Relaxed point defects in Cs11TlBi4O12 (R3)

Each is one defect in a periodic cell, named by the atoms that it adds and removes. Nearby atoms may have rearranged, and its site needn't be the most stable one. Unless it was free, the lattice is the bulk crystal's, which may come from another functional.

Tl in place of one Bi atom (Bi7Cs22O24Tl3, charge -2), loosely relaxed in r2SCAN:
56
Lattice="-6.5067 11.2699 0 6.5067 11.2699 0 -6.5067 3.7566 -10.8246" pbc="T T T"
Cs 0.01 14.991 -10.491
Cs -9.498 13.26 -9.605
Tl -6.524 18.75 -9.588
Cs -6.779 7.669 -9.528
Cs -3.275 12.89 -9.545
Cs -3.573 5.92 -8.292
O -9.474 10.907 -8.309
Cs -3.366 16.548 -8.255
O -4.583 8.907 -8.209
O -5.463 14.12 -8.213
Cs -5.948 22.539 -8.191
O -4.797 3.14 -7.769
O -0.291 16.79 -7.776
Cs -6.63 11.211 -7.694
O -1.406 13.851 -7.717
Bi -3.198 9.473 -6.777
Bi 0.014 15.014 -6.758
Tl -3.162 20.44 -6.784
Bi -6.62 15.001 -6.744
O -3.024 7.672 -5.777
O -5.129 16.04 -5.761
Cs -6.262 7.78 -5.575
Cs -3.593 13.326 -5.553
O -4.966 21.361 -5.641
Cs -3.239 23.841 -5.643
O -4.455 10.437 -5.413
O -6.728 13.402 -5.411
O -1.471 21.388 -5.207
Cs 0.088 7.593 -5.145
Cs -3.265 5.369 -4.165
Cs -0.259 11.394 -4.152
Cs -3.028 17.072 -4.198
Tl -6.449 11.282 -4.064
Cs 2.973 9.692 -3.046
Cs -3.383 8.951 -2.89
Cs -6.1 15.123 -2.889
O 1.903 12.691 -2.753
O -2.999 14.545 -2.778
O 0.999 17.836 -2.827
Cs -0.004 15.008 -2.405
O -1.415 6.289 -2.28
O 1.697 6.853 -2.318
O -0.383 9.272 -2.261
Bi -3.182 13.06 -1.352
Bi -0.012 7.469 -1.315
Bi 3.264 13.26 -1.321
Bi -0.134 18.706 -1.335
O 1.348 19.774 -0.39
O 3.46 11.474 -0.309
O -4.807 13.82 -0.325
Cs 0.338 11.413 -0.166
Cs -3.28 16.515 -0.151
O -1.679 13.732 -0.045
O 1.903 14.188 -0.012
O -0.262 17.048 -0.042
Cs 2.947 17.1 -0.013

Tl in place of one Bi atom (Bi7Cs22O24Tl3, charge -1, atomic moments summing to 0.7 μB), loosely relaxed in r2SCAN:
56
Lattice="-6.5067 11.2699 0 6.5067 11.2699 0 -6.5067 3.7566 -10.8246" pbc="T T T"
Cs 0 15.004 -10.489
Cs -3.268 12.877 -9.56
Cs -9.511 13.262 -9.614
Tl -6.519 18.752 -9.593
Cs -6.758 7.667 -9.543
Cs -3.565 5.923 -8.289
O -9.432 10.854 -8.34
Cs -3.37 16.532 -8.27
O -4.581 8.918 -8.197
O -5.451 14.107 -8.205
Cs -6.001 22.568 -8.244
O -4.791 3.118 -7.75
O -0.303 16.795 -7.759
Cs -6.55 11.232 -7.745
O -1.399 13.843 -7.73
Bi -3.204 9.483 -6.763
Bi 0.009 15.009 -6.759
Bi -6.617 14.985 -6.745
Tl -3.146 20.624 -6.723
O -3.037 7.683 -5.763
O -5.136 16.033 -5.76
Cs -6.217 7.736 -5.573
Cs -3.572 13.34 -5.563
O -4.955 21.317 -5.649
Cs -3.247 23.962 -5.571
O -4.485 10.452 -5.415
O -6.75 13.366 -5.422
O -1.522 21.324 -5.248
Cs 0.036 7.537 -5.097
Cs -3.271 5.367 -4.164
Cs -3.029 17.06 -4.177
Tl -6.447 11.271 -4.119
Cs -0.264 11.38 -4.131
Cs 2.964 9.678 -2.957
Cs -3.384 8.955 -2.881
Cs -6.101 15.122 -2.882
O 1.911 12.676 -2.773
O -2.994 14.539 -2.784
O 1.006 17.84 -2.819
Cs -0.004 15.008 -2.402
O -1.413 6.298 -2.294
O 1.694 6.861 -2.318
O -0.375 9.277 -2.263
Bi -0.014 7.473 -1.315
Bi -3.181 13.067 -1.347
Bi 3.265 13.252 -1.33
Bi -0.133 18.711 -1.333
O 1.345 19.776 -0.373
O 3.458 11.466 -0.316
O -4.81 13.821 -0.327
Cs 0.337 11.418 -0.151
Cs -3.274 16.514 -0.149
Cs 2.932 17.087 -0.097
O -1.676 13.728 -0.04
O 1.915 14.188 -0.018
O -0.26 17.06 -0.034

Bi in place of one O atom (Bi9Cs22O23Tl2, charge +1), loosely relaxed in r2SCAN:
56
Lattice="-6.5067 11.2699 0 6.5067 11.2699 0 -6.5067 3.7566 -10.8246" pbc="T T T"
Cs -6.237 15.308 -10.8
O -4.598 18.043 -10.797
Cs -0.021 15.089 -10.562
Cs -9.556 13.323 -9.754
Cs -6.698 7.658 -9.593
Tl -6.548 18.893 -9.623
Cs -3.264 12.9 -9.431
Cs -6.174 22.807 -8.531
Cs -3.451 5.925 -8.357
O -9.59 10.842 -8.358
O -4.545 8.953 -8.201
Cs -3.314 16.513 -8.207
O -5.417 14.108 -8.127
O -4.748 3.039 -7.787
Cs -6.522 11.295 -7.826
O -0.186 16.77 -7.831
O -1.356 13.853 -7.711
Bi -3.621 20.401 -7.402
Bi -3.154 9.563 -6.809
Bi 0.087 15.008 -6.785
Bi -6.62 15.004 -6.716
O -2.903 7.775 -5.801
Cs -5.819 7.432 -5.739
O -5.187 16.066 -5.692
Cs -3.475 13.437 -5.573
Cs -3.258 24.097 -5.583
O -4.499 10.525 -5.501
O -6.8 13.367 -5.405
O -4.126 21.215 -5.443
Cs 0.032 7.48 -4.958
Bi -2.006 20.591 -5.018
Cs -3.206 5.323 -4.24
Cs -0.175 11.363 -4.095
Tl -6.16 11.515 -4.071
Cs -3.093 16.984 -4.015
Cs -3.386 9.007 -2.946
O 1.106 17.868 -2.881
O -2.958 14.442 -2.803
Cs -6.114 15.13 -2.809
O 1.871 12.642 -2.691
O -1.481 6.345 -2.431
Cs -0.021 15.027 -2.439
O -0.385 9.296 -2.2
Cs 2.573 9.645 -2.246
O 1.567 6.812 -2.1
Bi -0.156 18.764 -1.507
Bi -0.201 7.451 -1.252
Bi -3.148 13.035 -1.319
Bi 3.228 13.294 -1.271
O 1.25 19.857 -0.455
Cs 2.838 17.139 -0.372
O -4.794 13.808 -0.343
O 3.424 11.558 -0.169
O -0.303 17.155 -0.156
Cs -3.271 16.531 -0.127
O -1.672 13.774 -0.013

Bi in place of one O atom (Bi9Cs22O23Tl2, charge +3), loosely relaxed in r2SCAN:
56
Lattice="-6.5067 11.2699 0 6.5067 11.2699 0 -6.5067 3.7566 -10.8246" pbc="T T T"
Cs 0.018 15.023 -10.75
Cs -3.714 12.759 -9.956
Tl -6.475 18.644 -9.721
Cs -6.664 7.816 -9.528
Cs -9.663 13.159 -9.544
Cs -5.84 21.948 -8.509
Cs -3.364 6.287 -8.308
O -9.407 10.612 -8.251
Cs -3.443 16.558 -8.316
O -4.42 9.21 -8.22
O -5.393 14.135 -8.136
Cs -6.543 11.365 -7.791
O 0.817 13.926 -7.827
O -0.291 16.95 -7.648
Bi -1.219 13.364 -7.397
Bi -6.67 15.039 -6.788
Bi -3.212 9.819 -6.674
Bi -3.002 20.512 -6.709
Bi 0.391 15.544 -6.398
O -2.896 8.009 -5.762
O -4.701 21.198 -5.783
O -5.263 16.083 -5.709
Cs -3.354 23.964 -5.555
Cs -6.072 7.93 -5.466
O -6.94 13.435 -5.435
O -1.609 21.37 -5.388
O -4.628 10.608 -5.342
Cs -3.912 13.472 -5.203
Cs 0.058 7.546 -5.09
Cs -3.098 5.526 -4.247
Tl -6.594 11.411 -4.175
Cs -0.175 11.265 -4.129
Cs -3.076 17.09 -4.124
Cs 3.015 9.662 -2.905
O 1.109 17.787 -2.911
Cs -3.355 9.058 -2.819
O 1.957 12.572 -2.799
Cs -6.195 15.207 -2.786
O -3.073 14.628 -2.667
Cs 0.003 14.921 -2.478
O -1.362 6.374 -2.344
O 1.738 6.963 -2.176
O -0.336 9.347 -2.237
Bi 3.293 13.182 -1.359
Bi -0.063 18.609 -1.424
Bi -0.035 7.538 -1.299
Bi -3.234 13.106 -1.292
O 1.369 19.654 -0.367
O 3.521 11.41 -0.327
Cs 3.022 16.966 -0.321
Cs 0.254 11.454 -0.18
O -4.813 13.829 -0.188
Cs -3.203 16.558 -0.204
O -0.191 16.907 -0.195
O -1.678 13.664 0.001
O 1.945 14.12 -0.048

Bi in place of one O atom (Bi9Cs22O23Tl2, charge -1), loosely relaxed in r2SCAN:
56
Lattice="-6.5067 11.2699 0 6.5067 11.2699 0 -6.5067 3.7566 -10.8246" pbc="T T T"
O -4.629 17.997 -10.817
Cs -0.029 15.022 -10.638
Cs -9.526 13.209 -9.662
Cs -6.714 7.695 -9.558
Tl -6.561 18.824 -9.584
Cs -3.297 12.899 -9.504
Cs -3.439 5.875 -8.421
Cs -6.136 22.662 -8.408
Cs -3.385 16.611 -8.273
O -4.516 8.877 -8.167
O -5.432 14.165 -8.169
O -9.481 10.874 -8.122
O -0.303 16.71 -7.953
O -4.732 3.113 -7.84
O -1.341 13.769 -7.811
Cs -6.434 11.264 -7.682
Bi -2.994 9.469 -6.885
Bi 0.047 14.977 -6.884
Bi -3.453 20.566 -6.831
Bi -6.621 15.048 -6.729
O -5.09 21.451 -5.857
Cs -5.685 7.153 -5.763
O -2.829 7.722 -5.763
O -5.176 16.146 -5.745
O -4.042 10.702 -5.56
Cs -3.43 13.592 -5.624
Cs -3.311 24.018 -5.525
O -6.741 13.444 -5.4
Cs 0.032 7.556 -4.995
Bi -1.434 20.759 -4.638
Cs -3.095 5.255 -4.104
Cs -0.417 11.384 -4.144
Cs -3.083 17.174 -4.064
Tl -5.89 11.597 -4.014
Cs -3.433 8.951 -2.969
O -2.991 14.598 -2.774
Cs -6.08 15.177 -2.835
O 1.191 17.724 -2.778
O 1.768 12.67 -2.698
Cs 2.414 9.714 -2.399
Cs -0.041 15.021 -2.436
O -1.499 6.215 -2.171
O -0.546 9.236 -2.162
O 1.549 6.832 -2.1
Bi -0.094 18.672 -1.457
Bi -3.19 13.085 -1.388
Bi 3.181 13.272 -1.319
Bi -0.191 7.446 -1.166
O -4.816 13.827 -0.353
O 1.322 19.789 -0.441
O 3.38 11.534 -0.225
Cs -3.259 16.537 -0.131
O -0.276 17.067 -0.073
Cs 2.863 17.083 -0.069
Cs 0.217 11.524 -0.017
O -1.703 13.752 -0.044

Bi in place of one O atom (Bi9Cs22O23Tl2, charge -3), loosely relaxed in r2SCAN:
56
Lattice="-6.5067 11.2699 0 6.5067 11.2699 0 -6.5067 3.7566 -10.8246" pbc="T T T"
Cs -0.052 14.936 -10.701
O -6.632 20.77 -10.669
Cs -6.74 7.694 -9.65
Cs -3.353 12.82 -9.594
Cs -9.469 13.158 -9.585
Tl -6.225 18.922 -9.258
Cs -3.505 5.843 -8.497
Cs -6.09 22.673 -8.365
Cs -3.343 16.568 -8.349
O -4.644 8.948 -8.152
O -9.446 10.749 -8.105
O -5.427 14.107 -8.142
O -0.256 16.761 -7.954
O -1.313 13.836 -7.942
O -4.69 3.124 -7.797
Cs -6.499 11.181 -7.369
Bi -2.904 9.301 -7.051
Bi -3.696 20.291 -7.126
Bi 0.053 14.998 -6.917
Bi -6.631 15.142 -6.807
O -2.985 7.604 -5.829
O -5.163 16.214 -5.796
O -5.066 21.272 -5.808
Cs -5.951 7.376 -5.748
O -3.497 10.772 -5.721
Cs -3.364 13.723 -5.726
Cs -3.231 23.725 -5.475
O -6.925 13.629 -5.42
Cs -0.096 7.488 -5.052
Cs -0.548 11.383 -4.26
Cs -3.272 5.197 -4.171
Cs -3.06 17.334 -4.032
Tl -5.669 11.96 -3.834
Bi -0.97 21.047 -3.612
Cs -3.504 8.96 -3.047
Cs -6.089 15.337 -2.893
O -2.993 14.742 -2.784
O 1.129 17.676 -2.752
Cs 2.253 9.713 -2.714
O 1.743 12.681 -2.736
O -1.515 6.28 -2.347
O -0.623 9.28 -2.162
Cs -0.057 14.982 -2.165
O 1.527 6.896 -2.031
Bi -3.339 13.075 -1.571
Bi 3.237 13.153 -1.374
Bi -0.069 18.676 -1.358
Bi -0.282 7.472 -1.2
O -4.958 13.824 -0.486
O 1.43 19.737 -0.369
O 3.242 11.422 -0.254
O -1.92 13.538 -0.114
Cs -3.111 16.418 -0.121
Cs 2.917 17.084 -0.133
Cs 0.18 11.585 -0.018
O 2.056 14.227 -0.001

Bi in place of one O atom (Bi9Cs22O23Tl2, charge +2, atomic moments summing to 0.7 μB), loosely relaxed in r2SCAN:
56
Lattice="-6.5067 11.2699 0 6.5067 11.2699 0 -6.5067 3.7566 -10.8246" pbc="T T T"
Cs -6.25 15.327 -10.772
O -4.594 18.066 -10.798
Cs -0.031 15.097 -10.548
Cs -9.575 13.331 -9.764
Tl -6.543 18.927 -9.652
Cs -6.689 7.643 -9.604
Cs -3.261 12.894 -9.443
Cs -6.201 22.824 -8.553
Cs -3.443 5.924 -8.364
O -3.088 22.072 -8.315
O -4.56 8.97 -8.178
Cs -3.313 16.479 -8.221
O -5.415 14.09 -8.108
Cs -6.505 11.3 -7.877
O -4.744 3.034 -7.766
O -0.188 16.773 -7.821
O -1.36 13.859 -7.727
Bi -3.646 20.339 -7.456
Bi -3.172 9.575 -6.79
Bi 0.078 15.005 -6.786
Bi -6.617 14.979 -6.696
O -2.917 7.783 -5.799
Cs -5.781 7.377 -5.735
O -5.185 16.037 -5.671
Cs -3.445 13.443 -5.585
Cs -3.313 24.137 -5.575
O -4.551 10.518 -5.481
O -6.807 13.313 -5.399
O -4.061 21.106 -5.438
Bi -1.992 20.605 -5.009
Cs 0.005 7.456 -4.948
Cs -3.18 5.308 -4.233
Tl -6.114 11.54 -4.083
Cs -0.226 11.382 -4.036
Cs -3.09 16.976 -4.004
Cs -3.36 8.991 -2.932
O 1.124 17.861 -2.885
O -2.968 14.458 -2.819
Cs -6.119 15.146 -2.792
O 1.877 12.644 -2.698
Cs -0.013 15.032 -2.458
O -1.468 6.353 -2.424
O -0.371 9.299 -2.178
Cs 2.571 9.672 -2.227
O 1.583 6.83 -2.131
Bi -0.154 18.776 -1.541
Bi -3.129 13.055 -1.324
Bi 3.227 13.307 -1.274
Bi -0.178 7.448 -1.245
O 1.235 19.866 -0.471
O -4.786 13.807 -0.356
Cs 2.847 17.15 -0.402
O 3.41 11.568 -0.174
O -0.337 17.185 -0.181
Cs -3.288 16.557 -0.115
O -1.663 13.814 -0.015

Bi in place of one O atom (Bi9Cs22O23Tl2, charge -2, atomic moments summing to 0.5 μB), loosely relaxed in r2SCAN:
56
Lattice="-6.5067 11.2699 0 6.5067 11.2699 0 -6.5067 3.7566 -10.8246" pbc="T T T"
Cs -0.065 14.976 -10.716
Cs -6.726 7.69 -9.612
Cs -9.517 13.162 -9.637
Cs -3.328 12.872 -9.549
Tl -6.529 18.808 -9.535
Cs -3.478 5.848 -8.472
Cs -6.077 22.574 -8.368
Cs -3.41 16.623 -8.333
O -4.592 8.89 -8.139
O -9.468 10.826 -8.062
O -5.418 14.178 -8.148
O -0.319 16.704 -7.994
O -1.29 13.732 -7.918
O -4.697 3.137 -7.827
Cs -6.406 11.259 -7.543
Bi -2.925 9.358 -6.976
Bi 0.037 14.963 -6.932
Bi -3.456 20.462 -6.831
Bi -6.606 15.093 -6.722
Cs -5.795 7.21 -5.77
O -2.892 7.634 -5.794
O -5.154 16.21 -5.758
Cs -3.395 13.658 -5.658
O -5.011 21.364 -5.726
O -3.696 10.745 -5.636
Cs -3.292 23.965 -5.503
O -6.724 13.525 -5.362
Cs -0.014 7.533 -5.033
Bi -1.219 20.954 -4.288
Cs -0.5 11.358 -4.188
Cs -3.164 5.237 -4.108
Cs -3.07 17.278 -4.054
Tl -5.736 11.756 -3.82
Cs -3.497 8.948 -3.022
O -2.991 14.722 -2.768
Cs -6.076 15.239 -2.849
O 1.154 17.719 -2.773
O 1.716 12.659 -2.737
Cs 2.327 9.706 -2.52
Cs -0.05 15.03 -2.398
O -1.524 6.203 -2.188
O 1.517 6.854 -2.075
O -0.625 9.232 -2.143
Bi -3.218 13.115 -1.473
Bi 3.171 13.217 -1.375
Bi -0.103 18.684 -1.427
Bi -0.243 7.444 -1.157
O -4.842 13.827 -0.395
O 1.343 19.769 -0.404
O 3.291 11.484 -0.26
O -1.737 13.745 -0.073
Cs -3.236 16.519 -0.134
Cs 0.177 11.523 -0.031
O 1.897 14.225 -0.049
O -0.257 17.046 -0.019
Cs 2.839 17.057 -0.041

Bi in place of one Cs atom (Bi9Cs21O24Tl2, charge +4), loosely relaxed in r2SCAN:
56
Lattice="-6.5067 11.2699 0 6.5067 11.2699 0 -6.5067 3.7566 -10.8246" pbc="T T T"
Cs -0.001 15.026 -10.505
Cs -6.684 7.575 -9.637
Cs -3.218 12.969 -9.643
Cs -9.622 13.269 -9.635
Tl -6.509 18.781 -9.286
Cs -6.504 11.272 -8.403
Cs -3.588 5.899 -8.249
Cs -3.319 16.488 -8.246
Cs -6.115 22.692 -8.243
O -4.713 8.983 -8.056
O -9.382 10.86 -8.057
O -5.422 13.972 -8.059
O -4.824 3.1 -7.829
O -1.409 13.897 -7.839
O -0.274 16.81 -7.84
Bi -0.003 15.027 -6.816
Bi -3.305 9.514 -6.685
Bi -6.589 14.92 -6.685
Bi -3.116 20.644 -6.685
O -3.16 7.751 -5.685
O -5.137 15.928 -5.684
O -4.717 21.396 -5.686
Cs -6.175 7.452 -5.553
Cs -3.37 13.463 -5.558
Cs -3.47 24.16 -5.551
O -4.512 10.624 -5.224
O -6.943 13.317 -5.226
O -1.552 21.136 -5.223
Cs 0.003 7.514 -5.027
Tl -6.504 11.269 -5.044
Cs -3.242 5.273 -4.151
Cs -0.316 11.447 -4.149
Cs -2.944 17.087 -4.148
Cs -3.307 8.884 -2.81
Cs 2.843 9.691 -2.815
Cs -6.04 15.233 -2.813
O 1.51 13.11 -2.691
O -2.428 14.676 -2.694
O 0.918 17.294 -2.685
O -1.406 6.339 -2.341
O 1.723 6.883 -2.342
O -0.311 9.32 -2.348
Bi -0.001 15.026 -1.772
Bi 0.001 7.515 -1.386
Bi -2.904 13.153 -1.388
Bi 3.071 13.455 -1.388
Bi -0.169 18.472 -1.386
O 3.231 11.689 -0.375
O -4.511 13.898 -0.373
O 1.277 19.492 -0.368
O -1.26 13.891 -0.209
O 1.608 14.506 -0.209
O -0.356 16.681 -0.206
Cs 0.305 11.31 -0.092
Cs -3.373 16.62 -0.089
Cs 3.066 17.15 -0.089

Bi in place of one Cs atom (Bi9Cs21O24Tl2, charge +2), loosely relaxed in r2SCAN:
56
Lattice="-6.5067 11.2699 0 6.5067 11.2699 0 -6.5067 3.7566 -10.8246" pbc="T T T"
O -8.187 17.456 -10.762
O -6.744 20.833 -10.795
Cs 0.037 15.03 -10.685
O -4.608 17.965 -10.685
O -3.031 15.35 -10.512
Cs -3.281 12.51 -9.759
Cs -6.76 7.709 -9.635
Cs -9.648 13.348 -9.549
Tl -6.547 18.768 -9.472
O -4.992 14.387 -8.368
Bi -3.289 15.893 -8.377
Cs -3.552 5.988 -8.303
Cs -6.1 22.604 -8.266
O -4.593 8.939 -8.207
O -9.534 10.912 -8.142
Cs -6.508 11.308 -7.854
O 1.242 14.463 -7.936
O -0.948 16.822 -7.896
O -2.015 14.218 -7.804
Bi -6.33 15.122 -6.887
Bi -0.333 15.155 -6.851
Bi -3.264 9.505 -6.732
Bi -3.135 20.665 -6.742
O -4.704 16.007 -6.003
O -3.07 7.699 -5.764
O -6.568 13.445 -5.688
O -4.759 21.399 -5.694
Cs -6.211 7.746 -5.553
Cs -3.207 24.09 -5.507
O -4.651 10.401 -5.424
Cs -3.52 13.22 -5.365
O -1.644 21.41 -5.45
Cs 0.053 7.551 -5.093
Tl -6.484 11.347 -4.217
Cs -3.257 5.419 -4.126
Cs -0.154 11.424 -4.075
Cs -2.881 17.056 -4.122
Cs -3.367 8.971 -2.857
Cs 2.994 9.639 -2.904
Cs -6.002 15.173 -2.898
O 1.01 17.83 -2.791
O -2.906 14.519 -2.732
O 2.07 12.488 -2.466
O -0.277 9.258 -2.405
O -1.361 6.276 -2.301
O 1.742 6.853 -2.323
Cs 0.063 14.99 -2.294
Bi 0.022 7.494 -1.36
Bi -3.139 13.046 -1.306
Bi -0.12 18.703 -1.302
Bi 3.303 13.261 -1.031
O -4.811 13.785 -0.343
O 1.348 19.768 -0.317
Cs 0.255 11.408 -0.193
Cs -3.25 16.437 -0.178
Cs 2.94 17.129 -0.088

Bi in place of one Cs atom (Bi9Cs21O24Tl2, charge +1, atomic moments summing to 0.5 μB), loosely relaxed in r2SCAN:
56
Lattice="-6.5067 11.2699 0 6.5067 11.2699 0 -6.5067 3.7566 -10.8246" pbc="T T T"
O -8.173 17.484 -10.774
O -6.799 20.882 -10.816
Cs 0.042 15.023 -10.611
O -3.008 15.439 -10.525
Cs -3.333 12.565 -9.764
Cs -6.77 7.644 -9.575
Cs -9.588 13.346 -9.58
Tl -6.514 18.814 -9.53
Cs -3.509 5.951 -8.263
O -5.117 14.22 -8.307
Bi -3.135 15.871 -8.331
Cs -6.114 22.697 -8.252
O -4.624 8.891 -8.177
O -9.533 10.913 -8.154
O 1.378 14.492 -7.988
O -1.099 16.718 -7.866
Cs -6.508 11.297 -7.841
O -1.982 14.171 -7.831
Bi -6.378 15.053 -6.865
Bi -3.145 20.653 -6.769
Bi -3.267 9.505 -6.745
Bi -0.15 15.088 -6.736
O -4.821 15.955 -5.875
O -3.036 7.721 -5.744
O -4.774 21.362 -5.714
O -6.675 13.395 -5.62
Cs -6.211 7.726 -5.547
O -1.668 21.375 -5.45
Cs -3.237 24.093 -5.538
O -4.632 10.404 -5.421
Cs -3.507 13.225 -5.404
Cs 0.058 7.515 -5.098
Tl -6.501 11.336 -4.218
Cs -2.89 17.027 -4.174
Cs -3.275 5.416 -4.143
Cs -0.142 11.415 -4.069
Cs -3.352 8.987 -2.868
Cs 3.008 9.638 -2.926
Cs -6.018 15.158 -2.912
O 1.031 17.869 -2.769
O -2.949 14.54 -2.71
O 2.135 12.477 -2.521
Cs 0.041 15.023 -2.38
O -1.365 6.309 -2.326
O 1.744 6.866 -2.347
O -0.274 9.278 -2.331
Bi 0.032 7.482 -1.35
Bi -3.138 13.056 -1.292
Bi -0.128 18.752 -1.311
Bi 3.328 13.312 -1.085
O -4.802 13.777 -0.3
O 1.346 19.796 -0.313
Cs 0.313 11.463 -0.155
Cs -3.274 16.45 -0.167
O 1.862 14.344 -0.073
Cs 2.94 17.176 -0.117

Bi in place of one Tl atom (Bi9Cs22O24Tl, charge +4), loosely relaxed in r2SCAN:
56
Lattice="-6.5067 11.2699 0 6.5067 11.2699 0 -6.5067 3.7566 -10.8246" pbc="T T T"
O -7.98 17.66 -10.762
O -4.802 18.065 -10.763
O -6.738 20.616 -10.766
Cs -0.001 15.027 -10.458
Bi -6.507 18.782 -9.803
Cs -6.74 7.573 -9.594
Cs -3.189 12.92 -9.595
Cs -9.596 13.32 -9.592
Cs -6.505 11.271 -8.453
Cs -3.63 5.904 -8.225
Cs -3.302 16.446 -8.224
Cs -6.086 22.729 -8.222
O -4.684 9.011 -8.111
O -9.374 10.822 -8.11
O -5.463 13.982 -8.113
O -4.819 3.1 -7.756
O -1.415 13.888 -7.759
O -0.279 16.816 -7.768
Bi -0.004 15.028 -6.765
Bi -3.288 9.556 -6.736
Bi -6.637 14.913 -6.735
Bi -3.09 20.609 -6.734
O -3.086 7.79 -5.754
O -5.213 15.974 -5.754
O -4.719 21.315 -5.749
Cs -6.147 7.51 -5.547
Cs -3.437 13.46 -5.55
Cs -3.434 24.107 -5.545
O -4.518 10.607 -5.253
O -6.928 13.321 -5.252
O -1.564 21.145 -5.25
Tl -6.506 11.269 -5.08
Cs 0.002 7.516 -5.041
Cs -3.189 5.368 -4.194
Cs -0.262 11.351 -4.192
Cs -3.056 17.091 -4.192
Cs -3.338 8.941 -2.818
Cs 2.905 9.691 -2.819
Cs -6.073 15.18 -2.818
O 1.847 12.685 -2.709
O -2.948 14.598 -2.711
Cs 0.002 15.028 -2.689
O 1.105 17.796 -2.71
O -1.402 6.349 -2.371
O 1.71 6.882 -2.369
O -0.307 9.309 -2.377
Bi -0.001 7.515 -1.404
Bi -3.041 13.141 -1.301
Bi 3.153 13.337 -1.3
Bi -0.113 18.602 -1.3
O 3.401 11.598 -0.281
O -4.669 13.799 -0.283
O 1.27 19.683 -0.281
Cs -3.429 5.907 -0.183
Cs 0.323 11.283 -0.184
Cs -3.405 16.618 -0.18

Bi in place of one Tl atom (Bi9Cs22O24Tl, charge +2), loosely relaxed in r2SCAN:
56
Lattice="-6.5067 11.2699 0 6.5067 11.2699 0 -6.5067 3.7566 -10.8246" pbc="T T T"
O -7.972 17.674 -10.786
O -4.81 18.078 -10.805
O -6.734 20.615 -10.785
Cs 0.003 15.026 -10.45
Bi -6.502 18.788 -9.809
Cs -6.722 7.655 -9.535
Cs -3.267 12.89 -9.537
Cs -9.528 13.263 -9.533
Cs -3.607 5.919 -8.202
O -4.578 8.928 -8.202
O -9.502 10.765 -8.206
O -5.444 14.117 -8.203
Cs -3.314 16.452 -8.196
Cs -6.083 22.705 -8.2
Cs -6.506 11.271 -7.803
O -4.816 3.093 -7.738
O -1.417 13.896 -7.743
O -0.264 16.82 -7.743
Bi -3.24 9.517 -6.744
Bi -6.622 14.974 -6.739
Bi 0 15.026 -6.744
Bi -3.148 20.585 -6.743
O -3.043 7.722 -5.745
O -5.165 16.044 -5.745
O -4.805 21.306 -5.746
Cs -6.175 7.706 -5.552
Cs -3.585 13.34 -5.553
Cs -3.25 24.03 -5.552
O -4.574 10.457 -5.42
O -6.761 13.346 -5.418
O -1.671 21.278 -5.421
Cs -0.001 7.512 -5.05
Cs -3.202 5.383 -4.196
Tl -6.506 11.266 -4.172
Cs -0.245 11.35 -4.195
Cs -3.059 17.075 -4.192
Cs -3.376 8.984 -2.888
Cs 2.959 9.701 -2.888
Cs -6.091 15.125 -2.887
O 1.882 12.723 -2.738
O -2.932 14.546 -2.733
Cs 0.002 15.034 -2.682
O 1.052 17.812 -2.733
O -1.387 6.335 -2.323
O 1.717 6.898 -2.313
O -0.323 9.304 -2.323
Bi -0.001 7.513 -1.335
Bi -3.052 13.124 -1.287
Bi 3.178 13.326 -1.296
Bi -0.116 18.628 -1.285
O 3.365 11.578 -0.281
O -4.669 13.832 -0.285
O 1.306 19.672 -0.281
Cs -3.429 5.896 -0.16
Cs 0.312 11.285 -0.156
Cs -3.383 16.625 -0.148

Bi in place of one Tl atom (Bi9Cs22O24Tl, charge +1, atomic moments summing to 0.5 μB), loosely relaxed in r2SCAN:
56
Lattice="-6.5067 11.2699 0 6.5067 11.2699 0 -6.5067 3.7566 -10.8246" pbc="T T T"
O -7.98 17.663 -10.8
O -4.764 18.08 -10.815
O -6.695 20.666 -10.777
Cs 0.014 15.043 -10.476
Bi -6.46 18.811 -9.764
Cs -6.723 7.657 -9.545
Cs -3.278 12.903 -9.534
Cs -9.519 13.287 -9.544
Cs -3.587 5.926 -8.255
O -4.576 8.925 -8.211
O -9.497 10.795 -8.186
O -5.463 14.116 -8.197
Cs -3.34 16.475 -8.21
Cs -6.072 22.687 -8.205
Cs -6.513 11.264 -7.785
O -4.814 3.095 -7.739
O -1.42 13.888 -7.734
O -0.276 16.819 -7.742
Bi -3.234 9.518 -6.76
Bi -3.177 20.579 -6.755
Bi -6.628 14.975 -6.724
Bi 0 15.024 -6.748
O -3.034 7.724 -5.759
O -5.157 16.028 -5.733
O -4.798 21.342 -5.719
Cs -6.18 7.703 -5.561
Cs -3.243 24.027 -5.552
Cs -3.582 13.325 -5.511
O -4.584 10.439 -5.445
O -6.756 13.34 -5.41
O -1.676 21.257 -5.429
Cs 0.014 7.515 -5.07
Cs -3.216 5.395 -4.185
Tl -6.494 11.25 -4.155
Cs -0.259 11.366 -4.178
Cs -3.048 17.055 -4.183
Cs -3.372 9.005 -2.886
Cs 2.958 9.704 -2.894
Cs -6.074 15.091 -2.865
O 1.879 12.707 -2.754
O -2.95 14.557 -2.741
O 1.054 17.826 -2.734
Cs -0.046 15.017 -2.618
O -1.376 6.315 -2.316
O 1.728 6.9 -2.325
O -0.319 9.295 -2.327
Bi 0.01 7.503 -1.342
Bi -3.146 13.062 -1.336
Bi 3.176 13.325 -1.309
Bi -0.099 18.655 -1.274
O 3.369 11.577 -0.286
O -4.732 13.833 -0.271
O 1.339 19.715 -0.295
Cs 0.292 11.326 -0.161
Cs -3.345 16.539 -0.176
Cs -3.433 5.899 -0.126
